Relaxed structures: Pnma YAlO3(110) on Fm-3m Be2C(111)

1 cell of YAlO3(110) on 6 of Be2C(111), with [001] along [1-21]; the film is strained by +2.5% and +1.1% in the plane and −0.8% along its normal. The learned potential PET-MAD placed the film on the substrate, for up to three pairs of terminations. DFT then relaxed up to 6 Å on each side of the interface, with the rest of the substrate held and the rest of the film rigid, and the same atoms of each slab alone.

The interface (18 Al, 96 Be, 48 C, 54 O and 18 Y atoms), relaxed in r2SCAN+rVV10:
234
Lattice="0 5.2971 0 -9.1749 0 0 0 0 53.76" pbc="T T F"
Be -7.645 0.885 7.226
Be -4.587 0.885 7.226
Be -1.529 0.885 7.226
Be -6.116 3.534 7.226
Be -3.058 3.534 7.226
Be 0 3.534 7.226
C -9.173 1.767 7.699
C -6.115 1.767 7.699
C -3.057 1.767 7.699
C -7.644 4.415 7.699
C -4.586 4.415 7.699
C -1.528 4.415 7.699
Be -9.174 0.002 8.32
Be -6.115 0.002 8.32
Be -3.057 0.002 8.32
Be -7.645 2.65 8.32
Be -4.586 2.65 8.32
Be -1.528 2.65 8.32
Be -9.174 1.767 9.575
Be -6.115 1.767 9.575
Be -3.057 1.767 9.575
Be -7.644 4.415 9.575
Be -4.586 4.415 9.575
Be -1.528 4.415 9.575
C -6.116 0.001 10.212
C -3.058 0.001 10.212
C 0 0.001 10.212
C -7.646 2.649 10.212
C -4.587 2.649 10.212
C -1.529 2.649 10.212
Be -7.645 0.883 10.821
Be -4.587 0.883 10.821
Be -1.529 0.883 10.821
Be -6.116 3.532 10.821
Be -3.058 3.532 10.821
Be 0 3.532 10.821
Be -6.117 0 12.063
Be -3.058 0 12.063
Be 0 0 12.063
Be -7.646 2.649 12.063
Be -4.587 2.649 12.063
Be -1.529 2.649 12.063
C -7.646 0.883 12.687
C -4.587 0.883 12.687
C -1.529 0.883 12.687
C -6.117 3.531 12.687
C -3.058 3.531 12.687
C 0 3.531 12.687
Be -6.117 1.766 13.311
Be -3.058 1.766 13.311
Be 0 1.766 13.311
Be -7.646 4.414 13.311
Be -4.587 4.414 13.311
Be -1.529 4.414 13.311
Be -7.646 0.883 14.56
Be -4.587 0.883 14.56
Be -1.529 0.883 14.56
Be -6.117 3.531 14.56
Be -3.058 3.531 14.56
Be 0 3.531 14.56
C -6.117 1.766 15.184
C -3.058 1.766 15.184
C 0 1.766 15.184
C -7.646 4.414 15.184
C -4.587 4.414 15.184
C -1.529 4.414 15.184
Be -6.117 0 15.808
Be -3.058 0 15.808
Be 0 0 15.808
Be -7.646 2.649 15.808
Be -4.587 2.649 15.808
Be -1.529 2.649 15.808
Be -6.117 1.766 17.057
Be -3.058 1.766 17.057
Be 0 1.766 17.057
Be -7.646 4.414 17.057
Be -4.587 4.414 17.057
Be -1.529 4.414 17.057
C -6.117 0 17.681
C -3.058 0 17.681
C 0 0 17.681
C -7.646 2.649 17.681
C -4.587 2.649 17.681
C -1.529 2.649 17.681
Be -7.646 0.883 18.305
Be -4.587 0.883 18.305
Be -1.529 0.883 18.305
Be -6.117 3.531 18.305
Be -3.058 3.531 18.305
Be 0 3.531 18.305
Be -6.117 0 19.554
Be -3.058 0 19.554
Be 0 0 19.554
Be -7.646 2.649 19.554
Be -4.587 2.649 19.554
Be -1.529 2.649 19.554
C -7.646 0.883 20.178
C -4.587 0.883 20.178
C -1.529 0.883 20.178
C -6.117 3.531 20.178
C -3.058 3.531 20.178
C 0 3.531 20.178
Be -6.117 1.766 20.802
Be -3.058 1.766 20.802
Be 0 1.766 20.802
Be -7.646 4.414 20.802
Be -4.587 4.414 20.802
Be -1.529 4.414 20.802
Be -1.529 0.873 22.039
Be -9.162 3.528 22.048
Be -3.072 3.529 22.048
Be -7.631 0.885 22.061
Be -4.601 0.886 22.061
Be -6.115 3.543 22.068
C -6.118 1.764 22.697
C -3.054 1.758 22.656
C 0 1.76 22.657
C -7.638 4.423 22.685
C -4.593 4.428 22.685
C -1.53 4.407 22.655
Be -1.527 2.645 23.242
Be -6.114 -0.001 23.346
Be -7.631 2.669 23.308
Be -4.602 2.674 23.314
Be -9.163 5.281 23.27
Be -3.071 5.28 23.271
Be -9.174 1.767 24.503
Be -3.055 1.771 24.494
Be -1.526 4.419 24.529
Be -6.105 1.725 24.645
Be -7.629 4.435 24.666
Be -4.605 4.45 24.684
C -1.527 2.638 25.148
C -4.54 2.666 25.142
C -7.689 2.662 25.16
C -3.015 5.288 25.189
C -0.042 5.282 25.163
C -6.121 0 25.327
Be -1.524 0.883 25.604
Be -3.03 3.51 25.615
Be -0.029 3.52 25.616
Be -7.888 0.999 25.901
Be -4.312 1.066 25.938
Be -6.099 3.344 25.894
O -8.04 1.07 27.548
O -6.126 3.153 27.537
O -4.143 1.115 27.589
Y -6.123 0.033 27.691
Al -7.56 2.572 28.471
Al -3.179 0.061 28.607
O -2.095 4.023 28.958
Y -0.169 0.101 29.195
O -9.11 2.329 29.529
Y -4.489 2.603 29.466
O -7.402 4.261 29.491
O -4.657 4.813 29.491
O -6.472 1.592 29.599
O -2.441 1.276 29.708
Al -1.54 2.818 30.42
Al -6.125 0.048 30.608
O -0.639 4.322 31.193
Y -7.82 2.781 31.412
O -3.142 3.2 31.394
O -4.908 1.151 31.598
O -5.801 3.825 31.642
O -7.578 0.534 31.704
Y -2.881 0.15 31.801
O -0.906 1.651 31.921
Al -9.15 0.097 32.646
Al -4.563 2.738 32.612
O -8.223 3.844 33.35
Y -6.217 0.037 33.508
O -1.552 4.941 33.623
O -3.37 1.642 33.708
O -4.18 4.29 33.724
O -5.996 2.285 33.809
Y -1.328 2.691 33.924
O -8.501 1.198 34.083
Al -2.988 0.093 34.784
Al -7.577 2.739 34.783
O -6.651 4.282 35.483
Y -4.652 2.791 35.641
O -1.798 1.189 35.842
O -9.158 3.193 35.756
O -4.426 0.54 35.944
O -2.61 3.839 35.858
Y -8.936 0.145 36.059
O -6.932 1.637 36.218
Al -6.006 0.092 36.918
Al -1.42 2.74 36.917
O -5.083 3.844 37.619
Y -3.077 0.037 37.777
O -7.587 4.941 37.892
O -0.23 1.642 37.977
O -1.04 4.29 37.993
O -2.856 2.285 38.078
Y -7.363 2.691 38.193
O -5.361 1.198 38.352
Al -9.023 0.093 39.053
Al -4.437 2.739 39.052
O -3.511 4.282 39.752
Y -1.512 2.791 39.91
O -6.017 3.193 40.025
O -7.833 1.189 40.111
O -8.645 3.839 40.127
O -1.286 0.54 40.213
Y -5.795 0.145 40.328
O -3.792 1.637 40.487
Al -2.866 0.085 41.189
Al -7.438 2.735 41.242
O -1.926 3.827 41.908
Y -9.137 0.022 42.006
O -4.432 4.931 42.138
O -6.199 1.652 42.173
O -7.102 4.334 42.275
Y -4.192 2.684 42.444
O -8.854 2.259 42.459
O -2.186 1.172 42.615
Al -5.865 0.168 43.266
Al -1.283 2.66 43.407
O -0.374 4.225 44.079
O -4.624 1.22 44.324
O -2.884 3.128 44.315
O -5.545 3.927 44.315
O -7.272 0.748 44.422
Y -7.516 2.942 44.394
Y -2.69 0.079 44.588
O -0.749 1.446 44.924
Al -8.783 0.133 45.172
Al -4.41 2.99 45.423
O -7.88 4.401 46.235
Y -5.836 0.188 46.261
O -3.877 4.536 46.265
O -5.615 2.28 46.499

The strained slab of Pnma YAlO3(110) alone (18 Al, 54 O and 18 Y atoms), relaxed in r2SCAN+rVV10:
90
Lattice="0 5.2971 0 -9.1749 0 0 0 0 33.6" pbc="T T F"
O -6.345 3.235 7.249
Y -6.149 0.042 7.447
O -8.104 0.989 7.466
O -4.117 1.11 7.491
Al -7.573 2.533 8.307
Al -3.208 0.092 8.554
O -2.068 4.078 8.8
Y -0.125 0.144 9.14
Y -4.481 2.58 9.315
O -4.712 4.771 9.311
O -6.447 1.583 9.411
O -9.109 2.392 9.403
O -7.37 4.283 9.396
O -2.44 1.299 9.636
Al -1.536 2.857 10.31
Al -6.129 0.047 10.45
O -0.636 4.34 11.103
Y -7.803 2.828 11.281
O -3.14 3.253 11.258
O -4.894 1.184 11.445
O -5.793 3.865 11.543
O -7.571 0.579 11.566
Y -2.863 0.191 11.71
O -0.892 1.684 11.803
Al -9.13 0.134 12.531
Al -4.554 2.778 12.477
O -8.203 3.881 13.229
Y -6.197 0.075 13.387
O -1.532 4.978 13.502
O -3.35 1.679 13.588
O -4.16 4.328 13.604
O -5.976 2.322 13.688
Y -1.309 2.729 13.804
O -8.481 1.235 13.962
Al -2.969 0.13 14.663
Al -7.557 2.776 14.662
O -6.632 4.319 15.362
Y -4.632 2.828 15.521
O -9.138 3.23 15.636
O -1.778 1.226 15.722
O -2.59 3.876 15.737
O -4.407 0.577 15.823
Y -8.916 0.183 15.939
O -6.913 1.674 16.098
Al -5.987 0.13 16.798
Al -1.4 2.777 16.797
O -5.063 3.881 17.498
Y -3.057 0.075 17.656
O -7.567 4.978 17.771
O -0.21 1.679 17.857
O -1.02 4.328 17.873
O -2.836 2.322 17.957
Y -7.343 2.729 18.073
O -5.341 1.235 18.231
Al -9.004 0.13 18.932
Al -4.417 2.776 18.931
O -3.491 4.319 19.631
Y -1.492 2.828 19.79
O -5.998 3.23 19.905
O -7.813 1.226 19.991
O -8.625 3.876 20.006
O -1.267 0.577 20.092
Y -5.776 0.183 20.208
O -3.773 1.674 20.366
Al -2.847 0.122 21.068
Al -7.418 2.772 21.122
O -1.906 3.864 21.788
Y -9.117 0.059 21.886
O -4.412 4.968 22.018
O -6.18 1.689 22.052
O -7.083 4.372 22.154
O -8.834 2.296 22.339
Y -4.172 2.721 22.324
O -2.166 1.21 22.495
Al -5.846 0.205 23.145
Al -1.264 2.697 23.286
O -0.355 4.262 23.959
O -4.605 1.258 24.204
O -2.864 3.165 24.195
O -5.525 3.964 24.194
O -7.253 0.785 24.302
Y -7.496 2.979 24.274
Y -2.671 0.116 24.467
O -0.729 1.484 24.804
Al -8.763 0.17 25.052
Al -4.39 3.027 25.303
Y -5.816 0.225 26.14
O -7.86 4.438 26.115
O -3.857 4.573 26.144
O -5.595 2.317 26.379

The interface (18 Al, 96 Be, 48 C, 54 O and 18 Y atoms), relaxed in r2SCAN+rVV10:
234
Lattice="0 5.2971 0 -9.1749 0 0 0 0 53.76" pbc="T T F"
Be -7.645 0.885 7.113
Be -4.587 0.885 7.113
Be -1.529 0.885 7.113
Be -6.116 3.534 7.113
Be -3.058 3.534 7.113
Be 0 3.534 7.113
C -9.173 1.767 7.586
C -6.115 1.767 7.586
C -3.057 1.767 7.586
C -7.644 4.415 7.586
C -4.586 4.415 7.586
C -1.528 4.415 7.586
Be -9.174 0.002 8.207
Be -6.115 0.002 8.207
Be -3.057 0.002 8.207
Be -7.645 2.65 8.207
Be -4.586 2.65 8.207
Be -1.528 2.65 8.207
Be -9.174 1.767 9.462
Be -6.115 1.767 9.462
Be -3.057 1.767 9.462
Be -7.644 4.415 9.462
Be -4.586 4.415 9.462
Be -1.528 4.415 9.462
C -6.116 0.001 10.098
C -3.058 0.001 10.098
C 0 0.001 10.098
C -7.646 2.649 10.098
C -4.587 2.649 10.098
C -1.529 2.649 10.098
Be -7.645 0.883 10.707
Be -4.587 0.883 10.707
Be -1.529 0.883 10.707
Be -6.116 3.532 10.707
Be -3.058 3.532 10.707
Be 0 3.532 10.707
Be -6.117 0 11.949
Be -3.058 0 11.949
Be 0 0 11.949
Be -7.646 2.649 11.949
Be -4.587 2.649 11.949
Be -1.529 2.649 11.949
C -7.646 0.883 12.574
C -4.587 0.883 12.574
C -1.529 0.883 12.574
C -6.117 3.531 12.574
C -3.058 3.531 12.574
C 0 3.531 12.574
Be -6.117 1.766 13.198
Be -3.058 1.766 13.198
Be 0 1.766 13.198
Be -7.646 4.414 13.198
Be -4.587 4.414 13.198
Be -1.529 4.414 13.198
Be -7.646 0.883 14.447
Be -4.587 0.883 14.447
Be -1.529 0.883 14.447
Be -6.117 3.531 14.447
Be -3.058 3.531 14.447
Be 0 3.531 14.447
C -6.117 1.766 15.071
C -3.058 1.766 15.071
C 0 1.766 15.071
C -7.646 4.414 15.071
C -4.587 4.414 15.071
C -1.529 4.414 15.071
Be -6.117 0 15.695
Be -3.058 0 15.695
Be 0 0 15.695
Be -7.646 2.649 15.695
Be -4.587 2.649 15.695
Be -1.529 2.649 15.695
Be -6.117 1.766 16.944
Be -3.058 1.766 16.944
Be 0 1.766 16.944
Be -7.646 4.414 16.944
Be -4.587 4.414 16.944
Be -1.529 4.414 16.944
C -6.117 0 17.568
C -3.058 0 17.568
C 0 0 17.568
C -7.646 2.649 17.568
C -4.587 2.649 17.568
C -1.529 2.649 17.568
Be -7.646 0.883 18.192
Be -4.587 0.883 18.192
Be -1.529 0.883 18.192
Be -6.117 3.531 18.192
Be -3.058 3.531 18.192
Be 0 3.531 18.192
Be -6.117 0 19.441
Be -3.058 0 19.441
Be 0 0 19.441
Be -7.646 2.649 19.441
Be -4.587 2.649 19.441
Be -1.529 2.649 19.441
C -7.646 0.883 20.065
C -4.587 0.883 20.065
C -1.529 0.883 20.065
C -6.117 3.531 20.065
C -3.058 3.531 20.065
C 0 3.531 20.065
Be -6.117 1.766 20.689
Be -3.058 1.766 20.689
Be 0 1.766 20.689
Be -7.646 4.414 20.689
Be -4.587 4.414 20.689
Be -1.529 4.414 20.689
Be -7.646 0.889 21.934
Be -4.588 0.879 21.93
Be -1.529 0.889 21.939
Be -9.173 3.533 21.949
Be -6.119 3.526 21.936
Be -3.059 3.524 21.934
C -4.598 4.411 22.55
C -6.109 1.755 22.555
C -3.066 1.755 22.561
C 0 1.772 22.567
C -7.652 4.418 22.572
C -1.515 4.428 22.551
Be -9.164 0.028 23.181
Be -6.146 0.002 23.163
Be -7.614 2.632 23.192
Be -4.593 2.64 23.166
Be -1.553 2.673 23.198
Be -3.039 5.265 23.171
Be -4.656 4.477 24.405
Be -3.168 1.629 24.471
Be -6.028 1.699 24.516
Be -0.003 1.804 24.457
Be -7.659 4.389 24.483
Be -1.445 4.485 24.47
C -7.604 2.625 25.048
C -1.541 2.737 25.036
C -3.06 5.24 25.047
C -4.593 2.642 25.073
Be -3.114 3.486 25.147
C -6.138 5.255 25.102
C 0 0.054 25.167
Be -7.636 0.893 25.544
Be -6.107 3.497 25.52
Be -1.521 1.181 25.806
Be -9.04 3.474 25.788
Be -4.583 0.551 26.001
Y -2.001 4.384 27.217
O -1.857 1.269 27.427
O -9.127 3.417 27.391
O -4.28 0.214 27.576
Al -3.493 1.59 28.442
Al -8.115 4.263 28.531
O -2.623 3.201 28.995
Y -0.554 1.819 29.156
O -6.949 0.085 29.26
O -4.998 2.196 29.315
O -7.727 2.836 29.502
Y -4.859 4.407 29.506
O -0.385 4.87 29.475
O -2.863 0.537 29.798
Al -6.508 1.694 30.304
Al -1.957 4.35 30.504
O -1.041 2.81 31.12
O -5.384 0.548 31.432
O -3.529 3.885 31.425
Y -8.146 4.308 31.389
O -6.151 3.208 31.534
O -7.987 1.232 31.571
Y -3.381 1.655 31.706
O -1.314 0.143 31.892
Al -0.408 1.678 32.55
Al -4.987 4.323 32.542
O -8.663 3.225 33.259
Y -6.657 1.734 33.417
O -1.992 2.128 33.532
O -3.809 0.13 33.617
O -4.62 2.778 33.633
O -6.435 4.784 33.718
Y -1.768 4.378 33.833
O -8.94 0.574 33.992
Al -3.428 1.679 34.693
Al -8.017 4.33 34.691
O -7.091 2.787 35.392
Y -5.092 4.278 35.55
O -0.422 3.876 35.665
O -2.238 0.583 35.751
O -3.05 3.23 35.767
O -4.866 1.232 35.853
Y -0.201 1.626 35.968
O -7.372 0.135 36.127
Al -6.446 1.679 36.827
Al -1.859 4.329 36.826
O -5.523 3.225 37.528
Y -3.517 1.734 37.686
O -8.027 2.128 37.801
O -0.669 0.13 37.886
O -1.479 2.778 37.902
O -3.295 4.784 37.987
Y -7.803 4.378 38.102
O -5.8 0.574 38.261
Al -0.288 1.679 38.962
Al -4.877 4.33 38.961
O -3.951 2.787 39.661
Y -1.951 4.278 39.819
O -6.457 3.876 39.934
O -8.272 0.583 40.02
O -9.084 3.23 40.036
O -1.726 1.232 40.122
Y -6.235 1.626 40.237
O -4.232 0.135 40.396
Al -3.312 1.682 41.089
Al -7.89 4.33 41.13
O -2.419 3.226 41.747
Y -0.329 1.708 41.914
O -4.885 2.126 42.115
O -6.722 0.16 42.17
O -7.506 2.799 42.221
O -0.176 4.778 42.222
Y -4.733 4.365 42.308
O -2.675 0.536 42.48
Al -1.75 4.314 43.129
Al -6.37 1.691 43.408
O -0.913 2.757 43.783
O -3.31 3.837 44.186
Y -8.07 4.286 44.17
O -5.106 0.574 44.312
O -7.893 1.207 44.431
Y -3.085 1.59 44.381
O -5.956 3.317 44.373
O -1.152 0.095 44.626
Al -0.245 1.842 45.221
Al -4.774 4.354 45.2
O -8.834 3.386 46.002
O -1.835 1.945 46.187
Y -1.812 4.138 46.361
O -3.905 4.515 46.655

The strained slab of Pnma YAlO3(110) alone (18 Al, 54 O and 18 Y atoms), relaxed in r2SCAN+rVV10:
90
Lattice="0 5.2971 0 -9.1749 0 0 0 0 33.6" pbc="T T F"
O -9.03 4.103 6.99
Y -1.94 4.501 7.255
O -1.9 1.393 7.441
O -4.083 5.263 7.638
Al -3.491 1.502 8.409
Al -8.149 4.291 8.43
O -2.595 3.247 9.001
Y -0.656 1.756 9.241
O -5.02 2.137 9.197
O -6.966 0.036 9.251
O -7.808 2.78 9.326
O -0.434 4.811 9.447
Y -4.846 4.353 9.458
O -2.821 0.587 9.844
Al -6.546 1.656 10.219
Al -1.987 4.33 10.5
O -1.064 2.812 11.144
Y -8.178 4.282 11.322
O -5.41 0.544 11.406
O -3.56 3.869 11.407
O -8.028 1.223 11.508
O -6.189 3.182 11.457
Y -3.414 1.641 11.713
O -1.317 0.124 11.879
Al -0.426 1.664 12.538
Al -5.022 4.314 12.5
O -8.683 3.21 13.23
Y -6.677 1.719 13.388
O -2.012 2.113 13.503
O -3.829 0.115 13.589
O -4.64 2.763 13.605
O -6.455 4.768 13.689
Y -1.788 4.362 13.805
O -8.96 0.559 13.963
Al -3.448 1.664 14.664
Al -8.037 4.314 14.663
O -7.111 2.771 15.363
Y -5.112 4.262 15.522
O -0.442 3.861 15.637
O -2.258 0.568 15.723
O -3.07 3.215 15.738
O -4.886 1.216 15.824
Y -0.221 1.611 15.94
O -7.392 0.119 16.099
Al -6.466 1.664 16.799
Al -1.879 4.314 16.798
O -5.543 3.21 17.499
Y -3.537 1.719 17.657
O -8.046 2.113 17.772
O -0.689 0.115 17.858
O -1.5 2.763 17.874
O -3.315 4.768 17.958
Y -7.823 4.362 18.074
O -5.82 0.559 18.232
Al -0.308 1.664 18.933
Al -4.897 4.314 18.932
O -3.971 2.771 19.632
Y -1.972 4.262 19.791
O -6.477 3.861 19.906
O -8.292 0.568 19.992
O -9.104 3.215 20.007
O -1.746 1.216 20.093
Y -6.255 1.611 20.209
O -4.252 0.119 20.368
Al -3.332 1.667 21.06
Al -7.91 4.315 21.101
O -2.439 3.211 21.719
Y -0.349 1.693 21.886
O -6.742 0.145 22.142
O -4.905 2.11 22.087
O -7.526 2.784 22.192
O -0.196 4.762 22.194
Y -4.753 4.35 22.28
O -2.695 0.521 22.451
Al -1.77 4.299 23.101
Al -6.39 1.676 23.38
O -0.933 2.742 23.755
Y -8.09 4.271 24.141
O -3.33 3.821 24.157
O -5.126 0.559 24.283
O -5.976 3.301 24.344
O -7.913 1.192 24.403
Y -3.105 1.575 24.353
O -1.172 0.08 24.597
Al -0.265 1.827 25.193
Al -4.794 4.338 25.172
O -8.854 3.371 25.974
O -1.855 1.929 26.159
Y -1.832 4.122 26.332
O -3.925 4.5 26.626
